Relaxed crystal structures

NaSrNi2N2 (P-4m2), relaxed in r2SCAN:
{"group": "P-4m2", "cell": {"a": 3.492, "c": 7.52}, "sites": [["Sr", "1a", 0, 0, 0], ["Na", "1d", 0, 0, 0.5], ["Ni", "2f", 0.5, 0.5, 0.2602], ["N", "2g", 0, 0.5, 0.2606]]}

LiCaNi2N2 (P-4m2), relaxed in r2SCAN:
{"group": "P-4m2", "cell": {"a": 3.455, "c": 6.35}, "sites": [["Ca", "1a", 0, 0, 0], ["Li", "1d", 0, 0, 0.5], ["Ni", "2f", 0.5, 0.5, 0.286], ["N", "2g", 0, 0.5, 0.28]]}

CaMgNi2N2 (P-4m2), relaxed in r2SCAN:
{"group": "P-4m2", "cell": {"a": 3.528, "c": 6.389}, "sites": [["Ca", "1a", 0, 0, 0], ["Mg", "1d", 0, 0, 0.5], ["Ni", "2f", 0.5, 0.5, 0.2844], ["N", "2g", 0, 0.5, 0.2803]]}
